Relaxed crystal structures

Nb2PtC (P63/mmc), relaxed in r2SCAN:
{"group": "P6_3/mmc", "cell": {"a": 3.111, "c": 13.668}, "sites": [["Nb", "4f", "1/3", "2/3", 0.0898], ["Pt", "2d", "1/3", "2/3", 0.75], ["C", "2a", 0, 0, 0]]}

W2B2C (P63/mmc), relaxed in r2SCAN:
{"group": "P6_3/mmc", "cell": {"a": 2.919, "c": 13.389}, "sites": [["W", "4f", "1/3", "2/3", 0.1439], ["B", "4f", "1/3", "2/3", 0.5227], ["C", "2d", "1/3", "2/3", 0.75]]}

Be2B5C5 (P21/m), relaxed in r2SCAN:
{"group": "P2_1/m", "cell": {"a": 4.681, "b": 6.139, "c": 7.155, "beta": 109.16}, "sites": [["Be", "4f", 0.4284, 0.0456, 0.2106], ["C", "2e", 0.7504, 0.25, 0.2075], ["C", "2e", 0.3625, 0.25, 0.4005], ["C", "2e", 0.9705, 0.25, 0.6095], ["C", "2e", 0.5686, 0.25, 0.8037], ["C", "2e", 0.1697, 0.25, 0.0143], ["B", "2e", 0.0849, 0.25, 0.2073], ["B", "2e", 0.7018, 0.25, 0.4126], ["B", "2e", 0.2966, 0.25, 0.6017], ["B", "2e", 0.9083, 0.25, 0.8097], ["B", "2e", 0.4968, 0.25, 0.0055]]}

Re4OsC2 (P63/mmc), relaxed in r2SCAN:
{"group": "P6_3/mmc", "cell": {"a": 2.836, "c": 23.905}, "sites": [["Re", "4f", "1/3", "2/3", 0.0441], ["Re", "4f", "1/3", "2/3", 0.1605], ["C", "4f", "1/3", "2/3", 0.6037], ["Os", "2d", "1/3", "2/3", 0.75]]}

Re2BC (P-3m1), relaxed in r2SCAN:
{"group": "P-3m1", "cell": {"a": 2.872, "c": 11.412}, "sites": [["Re", "2d", "1/3", "2/3", 0.0926], ["Re", "2d", "1/3", "2/3", 0.3376], ["C", "2d", "1/3", "2/3", 0.7862], ["B", "2d", "1/3", "2/3", 0.5321]]}

Re2B2C (P63/mmc), relaxed in r2SCAN:
{"group": "P6_3/mmc", "cell": {"a": 2.889, "c": 13.015}, "sites": [["Re", "4f", "1/3", "2/3", 0.142], ["B", "4f", "1/3", "2/3", 0.5281], ["C", "2d", "1/3", "2/3", 0.75]]}

W9Au3C8 (P-6m2), relaxed in r2SCAN:
{"group": "P-6m2", "cell": {"a": 2.911, "c": 32.025}, "sites": [["Au", "1a", 0, 0, 0], ["Au", "2i", "2/3", "1/3", 0.0759], ["W", "2h", "1/3", "2/3", 0.1467], ["W", "2h", "1/3", "2/3", 0.2344], ["W", "2h", "1/3", "2/3", 0.323], ["W", "2h", "1/3", "2/3", 0.4115], ["W", "1d", "1/3", "2/3", 0.5], ["C", "2i", "2/3", "1/3", 0.1892], ["C", "2i", "2/3", "1/3", 0.2782], ["C", "2i", "2/3", "1/3", 0.367], ["C", "2i", "2/3", "1/3", 0.4557]]}

Re2BC (P-3m1), relaxed in PBEsol:
{"group": "P-3m1", "cell": {"a": 2.86, "c": 11.391}, "sites": [["Re", "2d", "1/3", "2/3", 0.0927], ["Re", "2d", "1/3", "2/3", 0.3372], ["C", "2d", "1/3", "2/3", 0.7863], ["B", "2d", "1/3", "2/3", 0.532]]}

Re2BC (P-6m2), relaxed in r2SCAN:
{"group": "P-6m2", "cell": {"a": 2.872, "c": 22.828}, "sites": [["Re", "2h", "1/3", "2/3", 0.0618], ["Re", "2i", "2/3", "1/3", 0.224], ["Re", "2i", "2/3", "1/3", 0.3464], ["Re", "2h", "1/3", "2/3", 0.4391], ["B", "2i", "2/3", "1/3", 0.1266], ["B", "2h", "1/3", "2/3", 0.1588], ["C", "1e", "2/3", "1/3", 0], ["C", "2h", "1/3", "2/3", 0.2857], ["C", "1f", "2/3", "1/3", 0.5]]}

Re2BC (P-6m2), relaxed in r2SCAN:
{"group": "P-6m2", "cell": {"a": 2.884, "c": 5.683}, "sites": [["Re", "2h", "1/3", "2/3", 0.2464], ["C", "1e", "2/3", "1/3", 0], ["B", "1f", "2/3", "1/3", 0.5]]}
